Relaxed structures: amorphous Zr54Hf27Al19 oxide

A learned potential made each cell by melting and quenching, and DFT then relaxed it at 0 K.

A cell of the glass, with its volume free (Al6Hf9O63Zr18), relaxed in r2SCAN+rVV10:
96
Lattice="10.5331 0 0 0 10.5331 0 0 0 10.5331" pbc="T T T"
Hf 1.935 2.677 0.135
O 9.977 7.025 0.057
O 1.91 9.386 0.098
O 8.047 2.119 0.319
Hf 4.507 4.603 0.252
Hf 6.109 1.407 0.456
O 4.164 1.242 0.678
O 0.093 2.961 0.662
O 5.397 8.042 0.71
O 7.302 10.25 0.755
O 9.998 10.158 0.861
O 8.556 4.757 0.975
O 5.985 5.434 1.333
O 7.864 7.697 1.271
O 3.226 3.634 1.484
O 2.66 6.956 1.472
Al 1.15 10.175 1.471
Al 9.28 6.542 1.643
O 1.859 1.254 1.762
Al 10.002 4.021 1.823
O 5.844 2.679 2.133
O 0.251 5.529 2.211
Zr 8.566 9.55 2.391
Zr 3.701 1.774 2.582
Hf 7.117 4.171 2.574
Zr 6.163 7.157 2.569
O 9.899 7.837 2.843
O 1.63 9.147 2.813
O 9.009 3.297 3.097
O 8.088 5.981 3.099
Zr 1.522 7.002 3.146
O 10.139 0.187 3.291
O 5.106 0.434 3.363
O 7.786 0.556 3.487
O 4.626 7.941 3.548
O 7.387 8.419 3.68
O 5.83 5.238 3.821
O 3.625 2.99 4.332
O 2.873 0.502 4.394
Zr 9.232 1.739 4.406
Al 6.403 0.915 4.453
O 2.721 5.911 4.534
Zr 0.966 10.062 4.624
Zr 8.837 7.128 4.666
Zr 4.23 9.489 4.653
O 7.071 2.506 4.935
O 0.057 6.065 4.9
O 0.7 1.714 5.02
Zr 4.302 4.83 5.046
O 2.175 8.351 4.975
O 10.038 8.743 5.319
O 5.931 10.301 5.723
Hf 2.681 2.018 5.891
O 8.213 5.417 6.034
O 9.354 3.13 6.097
O 9.135 0.45 6.229
Al 7.581 3.689 6.199
O 7.679 7.893 6.336
O 4.551 6.507 6.396
O 5.92 4.423 6.524
Zr 10.328 4.939 6.525
Zr 2.723 7.269 6.561
O 1.609 0.237 6.732
O 3.814 9.095 6.67
O 3.596 3.752 6.784
O 4.213 1.289 7.077
O 1.247 3.142 7.095
Zr 6.512 6.434 7.165
Hf 9.221 9 7.164
Hf 10.51 1.512 7.298
O 1.693 5.604 7.277
O 10.119 7.236 7.555
Hf 5.332 10.015 7.734
O 7.351 3.132 7.871
Zr 5.266 2.857 8.011
Al 2.404 4.161 8.11
O 5.809 8.088 8.276
O 9.744 4.828 8.516
O 10.38 10.145 8.478
O 2.104 7.854 8.558
Hf 2.071 10.044 8.696
O 6.057 1.019 8.923
O 9.44 2.059 8.859
O 7.973 9.355 8.856
O 7.236 6.049 9.016
O 1.632 1.405 9.152
O 3.631 3.35 9.238
Zr 0.542 6.373 9.192
O 3.981 9.736 9.22
Zr 8.323 3.725 9.569
O 1.598 4.601 9.675
O 4.055 6.136 9.655
Zr 8.911 0.395 9.949
O 6.01 3.453 9.981
Zr 7.035 7.852 9.956
Zr 3.506 7.922 10.457

A cell of the glass, with its volume free (Al6Hf9O63Zr18), relaxed in r2SCAN+rVV10:
96
Lattice="10.6684 0 0 0 10.6684 0 0 0 10.6684" pbc="T T T"
Al 1.653 4.303 0.096
Zr 0.204 1.613 0.208
O 6.264 5.05 0.508
Zr 5.761 8.817 0.528
O 6.704 2.102 0.68
O 2.852 5.425 0.694
O 8.94 4.774 1.119
O 9.931 10.439 1.097
O 0.769 3.481 1.345
Hf 2.448 9.473 1.446
O 9.263 2.234 1.453
O 9.391 7.747 1.476
Hf 4.553 5.899 1.633
Zr 7.832 6.37 1.603
O 1.845 0.958 1.717
O 4.159 2.217 1.68
O 4.095 8.163 1.858
O 6.357 9.575 2.244
Zr 6.073 2.437 2.595
O 1.149 8.71 2.559
O 6.164 6.894 2.697
Zr 9.181 0.543 2.829
Zr 10.071 4.043 2.753
O 0.782 5.701 2.914
O 5.597 4.316 3.002
O 3.523 10.207 3.099
Zr 2.948 1.53 3.327
O 8.976 5.937 3.316
Zr 10.462 7.532 3.349
O 3.617 5.966 3.426
Zr 5.023 8.93 3.622
O 7.524 1.295 3.724
O 9.284 9.442 3.752
O 10.295 1.8 3.967
O 2.167 3.277 4.037
O 4.907 1.601 4.082
O 8.368 3.72 4.071
Zr 2.072 5.338 4.494
Zr 5.368 5.53 4.71
O 0.06 4.198 4.974
O 5.029 7.498 5.143
O 6.5 9.718 5.054
O 1.934 1.027 5.151
O 1.304 7.077 5.173
O 9.417 7.358 5.187
Zr 8.783 2.279 5.425
Al 1.077 2.627 5.374
Hf 8.967 5.423 5.399
O 7.054 5.597 5.699
Zr 8.468 9.073 5.669
Hf 5.741 0.849 5.794
O 3.86 4.766 5.791
O 4.121 9.913 5.808
O 6.838 2.449 6.221
O 8.659 0.352 6.342
Al 2.877 0.319 6.431
O 10.355 9.064 6.646
O 4.029 1.692 6.687
O 10.593 2.068 6.692
Al 0.534 7.483 6.735
O 1.842 3.635 6.929
O 8.856 3.858 6.851
Zr 5.468 8.56 6.867
O 10.325 5.954 7.117
O 7.365 8.156 7.093
Hf 3.846 3.551 7.536
Zr 10.359 0.209 7.586
Al 7.275 3.625 7.613
O 5.705 4.359 7.619
O 1.784 10.48 7.715
O 5.889 10.547 7.689
Zr 0.103 4.161 7.952
O 1.844 7.737 7.969
O 4.725 7.23 8.152
O 7.455 2.3 8.803
O 7.703 4.841 9.006
O 3.92 4.881 9.096
Al 1.569 9.219 9.105
O 4.542 2.142 9.214
Hf 5.869 5.736 9.206
O 10.466 8.976 9.234
O 1.235 5.288 9.332
O 9.811 0.78 9.357
Zr 6.217 0.893 9.424
Hf 2.892 6.625 9.382
O 10 3.298 9.646
O 1.939 2.697 9.961
O 7.301 10.053 10.262
O 1.86 10.643 10.275
O 2.327 8.241 10.44
Zr 8.103 3.435 10.512
O 4.78 6.996 10.531
Hf 3.352 1.444 10.649
O 7.383 7.564 10.593
Hf 9.075 9.062 10.592
O 4.616 10.436 10.595

A cell of the glass, with its volume free (Al6Hf9O63Zr18), relaxed in r2SCAN+rVV10:
96
Lattice="10.5002 0 0 0 10.5002 0 0 0 10.5002" pbc="T T T"
Zr 2.614 10.287 0.046
O 0.285 4.29 0.128
O 7.545 5.849 0.207
O 5.197 3.765 0.57
Al 1.753 3.287 0.707
O 5.451 7.292 0.727
Zr 7.91 10.499 0.679
O 2.624 1.787 0.839
Al 3.603 6.953 0.797
O 8.855 8.497 0.808
O 4.528 0.151 0.862
O 1.757 6.495 0.887
Hf 7.2 3.882 1.004
O 0.808 9.842 0.99
O 6.932 1.72 1.113
O 3.128 8.57 1.538
Zr 7.322 7.398 1.744
Zr 4.804 2.03 1.779
Al 10.391 4.626 1.833
O 8.977 3.598 1.983
O 6.881 9.507 2.268
O 1.218 3.596 2.373
O 3.552 6.065 2.417
Zr 4.806 9.295 2.5
Al 0.44 10.252 2.633
O 9.279 0.423 2.675
O 7.128 5.562 2.763
Zr 1.586 7.113 2.808
O 6.266 3.279 2.9
O 10.304 6.029 2.858
O 3.749 3.31 3.219
O 1.758 0.69 3.32
O 4.883 0.72 3.344
Zr 5.033 5.045 3.292
O 5.581 7.514 3.325
O 8.436 7.845 3.462
Zr 8.664 2.469 3.645
O 0.763 8.837 3.673
Hf 1.946 2.686 4.065
Zr 8.1 9.765 4.078
O 3.737 9.071 4.281
O 7.416 1.197 4.514
O 10.436 2.249 4.529
Zr 8.466 6.074 4.484
Al 2.53 10.286 4.636
O 8.819 4.108 4.81
O 1.7 6.792 4.829
O 4.524 5.649 5.114
O 6.417 9.499 5.195
Hf 5.457 1.156 5.253
O 3.109 1.408 5.328
Zr 5.196 7.822 5.398
O 1.596 4.092 5.469
O 9.394 9.561 5.633
O 7.014 6.872 5.656
O 9.535 6.885 5.958
Hf 0.573 8.138 5.952
O 5.884 2.846 6.155
Zr 2.778 5.673 6.207
O 1.808 9.746 6.17
Zr 10.206 3.504 6.46
O 3.766 7.531 6.744
O 4.664 0.212 6.79
O 0.778 1.791 7.031
Zr 7.984 8.252 7.023
O 8.753 2.101 7.118
O 8.472 4.626 7.253
Hf 2.586 0.791 7.42
O 1.594 7.003 7.477
O 7.648 10.223 7.594
Zr 9.792 0.431 7.738
Hf 7.11 3.188 7.705
O 5.96 8.201 7.748
O 3.075 4.739 7.907
O 9.98 8.794 7.863
O 0.329 4.617 8.094
Al 3.042 8.048 8.309
O 5.881 4.881 8.495
O 7.967 6.913 8.504
Zr 5.796 10.388 8.507
O 3.335 1.99 8.729
O 5.957 1.918 8.822
O 3.702 9.694 8.782
O 1.226 0.159 8.883
Zr 4.273 3.653 9.139
Hf 9.057 5.224 9.087
Hf 6.054 6.763 9.246
Zr 1.584 5.779 9.379
O 3.814 6.797 9.453
O 1.837 8.304 9.624
O 9.286 0.165 9.704
O 8.054 3.53 9.672
O 10.263 6.714 9.727
Hf 10.386 8.736 9.918
O 6.633 9.484 10.083
O 2.821 4.361 10.373

A cell of the glass, with its volume free (Al8Hf9O66Zr18), relaxed in r2SCAN+rVV10:
101
Lattice="10.7318 0 0 0 10.7318 0 0 0 10.7318" pbc="T T T"
Hf 1.503 9.399 0.063
O 5.455 9.804 0.323
O 0.62 0.38 0.482
Zr 2.815 2.603 0.643
Zr 7.616 3.018 0.604
O 6.337 4.801 0.644
Zr 10.032 6.456 0.573
Zr 7.285 8.658 0.568
O 9.131 1.553 0.84
O 3.722 4.357 0.778
O 6.075 1.853 0.909
O 0.969 7.607 0.916
O 9.441 9.338 0.886
O 3.63 7.005 1.131
Al 5.18 0.464 1.359
O 1.063 2.736 1.546
O 9.406 4.806 1.504
O 1.286 5.409 1.505
O 3.487 1.022 1.696
Al 10.602 1.4 1.767
O 6.707 7.046 1.901
O 2.395 9.298 1.886
Zr 5.059 5.745 1.95
O 9.464 7.158 2.504
O 7.545 9.53 2.484
O 7.58 3.624 2.684
Zr 2.151 7.289 2.726
Zr 0.338 4.283 2.888
Hf 9.558 9.229 2.929
O 5.053 10.313 2.919
Hf 7.969 5.73 2.96
Al 3.274 10.321 3.011
O 10.707 0.148 3.073
O 10.084 2.454 3.23
O 3.49 5.773 3.333
O 6.114 5.585 3.843
O 3.159 8.538 4.121
O 1.146 5.858 4.17
O 0.398 8.322 4.166
Zr 6.606 10.004 4.242
O 6.976 1.303 4.315
O 1.613 3.293 4.263
O 9.489 4.769 4.255
O 2.336 0.275 4.352
Zr 8.315 2.826 4.377
O 4.392 3.265 4.53
Zr 0.698 1.51 4.639
O 8.192 6.794 4.808
O 8.643 9.713 4.796
Hf 3.079 4.619 4.917
Zr 10.202 6.601 5.193
O 5.138 0.04 5.548
Zr 1.875 9.215 5.469
O 9.628 1.817 5.629
O 6.048 8.442 5.59
Zr 5.464 2.027 5.68
Hf 6.372 6.428 5.732
O 7.114 3.601 5.856
O 4.431 5.817 6.034
O 0.386 10.603 6.129
Al 9.502 9.806 6.311
O 1.983 7.489 6.741
O 10.041 8.19 6.701
Al 4.903 9.439 6.699
O 1.19 2.307 6.892
O 3.091 10.069 6.927
O 2.449 4.736 7.009
O 10.611 5.74 6.988
O 3.859 2.218 7.062
Al 10.275 1.461 7.293
O 6.626 1.586 7.326
Al 3.449 6.541 7.343
O 7.116 5.876 7.515
O 8.903 0.106 7.617
O 4.478 7.953 7.617
O 9.704 3.099 7.865
Zr 7.642 3.269 7.944
Hf 0.672 4.166 7.953
Zr 2.455 0.879 8.081
Hf 0.535 7.522 8.208
O 5.618 10.064 8.24
Al 7.144 0.309 8.481
Zr 3.889 3.688 8.477
O 0.421 0.882 8.757
O 5.822 3.914 8.751
O 3.829 5.739 8.932
O 7.906 1.699 9.416
O 2.375 7.777 9.449
O 10.721 9.049 9.353
Zr 6.792 5.789 9.54
O 0.408 5.93 9.498
Hf 4.484 8.85 9.481
O 3.469 1.974 9.553
O 1.938 3.928 9.573
O 8.209 4.291 9.707
O 7.797 9.882 9.723
O 2.941 10.241 9.659
Hf 9.565 0.146 10.02
O 5.852 7.509 10.095
O 8.362 7.008 10.35
Zr 2.427 5.916 10.536

A cell of the glass, with its volume free (Al6Hf9O65Zr19), relaxed in r2SCAN+rVV10:
99
Lattice="10.6128 0 0 0 10.6128 0 0 0 10.6128" pbc="T T T"
O 10.404 0.561 0.07
O 2.687 8.481 0.067
O 2.616 2.192 0.407
O 4.963 9.573 0.42
Hf 9 3.977 0.517
O 0.553 3.858 0.738
O 7.747 10.551 0.728
Zr 5.804 0.778 0.876
O 5.177 2.795 1.03
O 9.591 5.995 1.108
Hf 0.718 1.883 1.401
O 1.746 10.557 1.419
O 9.224 2.29 1.565
O 2.905 5.847 1.564
Al 7.862 8.796 1.594
O 7.545 4.626 1.747
Al 3.584 2.515 1.873
Zr 3.384 9.35 1.906
O 4.194 0.698 2.224
Zr 0.85 5.736 2.182
O 1.238 7.758 2.223
O 9.354 9.372 2.469
Hf 8.615 0.663 2.634
O 7.426 7.396 2.567
O 6.743 1.673 2.652
O 4.451 7.786 2.663
O 2.061 2.458 2.793
Zr 6.111 3.631 2.759
O 4.1 3.91 2.949
O 6.771 9.809 2.931
O 10.573 1.085 3.31
O 10.155 4.373 3.268
Hf 8.439 5.78 3.307
Hf 3.822 5.906 3.46
O 5.884 5.575 3.704
Zr 0.25 8.688 3.69
O 2.291 9.624 3.801
O 10.084 6.832 3.925
O 1.924 5.586 4.05
Zr 6.118 8.084 4.08
Zr 1.943 1.055 4.235
O 7.899 4.078 4.346
Zr 5.956 0.796 4.556
O 8.236 1.154 4.563
O 3.853 1.472 4.737
Zr 9.652 2.963 4.826
O 4.856 9.72 4.78
O 5.763 2.943 4.881
O 4.246 7.262 5.101
O 1.111 2.612 5.313
O 7.497 6.613 5.258
O 1.378 7.92 5.461
O 10.035 9.622 5.515
Hf 3.203 8.911 5.624
O 7.219 9.147 5.601
Al 4.089 2.9 5.724
Hf 6.375 4.857 5.697
O 4.283 4.645 5.83
Zr 0.874 5.894 5.862
O 1.862 0.034 6.121
O 9.947 4.571 6.24
Zr 8.42 0.097 6.465
O 6.505 1.066 6.513
O 9.685 1.814 6.57
O 7.572 3.882 7.095
Hf 0.459 8.89 7.145
Zr 1.082 1.68 7.205
O 3.164 2.363 7.157
O 2.176 5.378 7.166
O 5.852 6.159 7.226
Zr 7.257 7.688 7.173
O 0.023 6.968 7.468
O 2.775 8.676 7.605
Al 8.964 4.77 7.731
O 8.87 9.013 7.763
Zr 4.041 5.347 7.912
O 5.931 8.844 8.118
O 0.321 0.045 8.26
Zr 6.781 2.343 8.326
O 5.101 3.587 8.275
O 8.316 6.32 8.358
O 8.103 0.741 8.473
O 1.258 2.717 8.885
O 3.061 0.228 9.146
Zr 4.268 8.999 9.115
Zr 3.577 2.391 9.212
O 9.989 4.655 9.205
O 4.097 6.892 9.353
O 5.433 1.287 9.519
O 0.182 8.64 9.52
O 3.014 4.47 9.558
Zr 9.037 10.075 9.649
Al 1.183 4.336 9.678
Zr 9.83 6.87 9.718
O 7.801 3.203 9.793
Hf 1.466 10.106 10.08
O 1.166 6.14 10.202
Al 2.828 6.612 10.569
O 8.44 8.25 10.573

A cell of the glass, with its volume free (Al6Hf10O65Zr18), relaxed in r2SCAN+rVV10:
99
Lattice="10.5373 0 0 0 10.5373 0 0 0 10.5373" pbc="T T T"
O 8.535 3.315 0.206
O 0.666 5.685 0.188
O 7.031 0.445 0.262
O 4.328 0.448 0.356
O 1.161 3.033 0.495
Zr 4.537 4.483 0.456
O 10.02 8.7 0.668
Hf 2.64 1.49 0.802
O 5.845 5.973 0.828
O 7.273 8.27 0.894
Zr 9.934 2.207 1.043
O 1.996 8.152 1.165
O 2.806 4.901 1.27
Zr 6.887 2.443 1.464
Zr 5.751 9.63 1.489
Hf 7.784 6.414 1.681
O 0.947 0.912 1.957
Hf 0.782 9.39 2.043
O 5.249 3.533 2.183
Hf 1.025 5.128 2.194
O 8.566 1.358 2.3
O 9.632 6.23 2.382
O 4.41 8.653 2.557
O 5.966 0.973 2.682
O 7.621 4.222 2.73
O 3.147 1.566 2.887
O 10.333 3.434 2.87
O 7.029 9.254 3.324
O 1.31 6.726 3.401
O 6.731 6.623 3.512
O 9.9 8.844 3.465
Hf 1.353 2.17 3.776
O 2.011 4.095 3.77
Zr 5.803 4.766 3.791
Zr 3.255 7.641 3.79
O 4.061 5.756 3.9
Al 10.149 7.109 3.916
O 1.934 9.301 3.869
Zr 8.217 0.225 4.002
O 10.512 0.832 4.314
Zr 4.748 1.323 4.262
Hf 8.837 3.964 4.466
Al 6.376 8.059 4.451
O 4.734 3.207 4.797
O 9.489 5.824 4.909
O 8.294 2.095 4.992
O 4.718 8.297 5.113
Hf 0.5 9.682 5.246
O 6.486 0.423 5.346
O 6.998 4.453 5.446
Zr 3.124 4.386 5.488
O 2.207 2.172 5.655
O 3.958 0.241 5.766
O 10.477 3.803 5.783
O 9.017 9.976 5.773
O 2.298 6.415 5.891
O 10.491 7.782 5.853
O 7.069 8.282 6.077
O 4.604 5.297 6.59
Hf 0.303 5.733 6.628
Zr 5.36 9.569 6.767
Zr 8.026 1.29 6.924
O 1.532 10.159 6.858
Al 2.793 0.914 6.97
Al 0.724 2.877 7.121
Al 6.043 4.242 7.084
O 10.034 1.598 7.25
O 2.013 4.253 7.233
Zr 8.792 8.306 7.18
O 4.95 2.825 7.544
O 7.594 3.123 7.724
O 9.157 6.225 7.651
Hf 3.348 6.656 7.695
O 6.405 0.398 7.942
O 4.99 7.842 7.871
O 1.781 1.826 8.194
O 8.781 10.299 8.194
O 3.906 0.07 8.253
O 6.547 5.352 8.435
O 1.324 6.283 8.388
O 10.459 3.97 8.49
Zr 0.37 0.237 8.565
O 10.424 8.7 8.666
O 7.578 8.274 8.842
Zr 8.487 4.611 8.969
O 2.66 8.212 8.999
Zr 5.225 1.647 9.052
O 3.701 5.479 9.302
Zr 1.78 4.386 9.485
Zr 6.159 7.101 9.574
Al 3.516 9.582 9.745
Hf 0.978 7.604 9.997
O 3.458 2.862 10.056
Zr 8.448 9.632 10.167
O 1.914 10.465 10.212
O 9.84 0.703 10.267
O 6.008 3.051 10.303
O 8.193 6.061 10.318
O 4.956 8.652 10.34
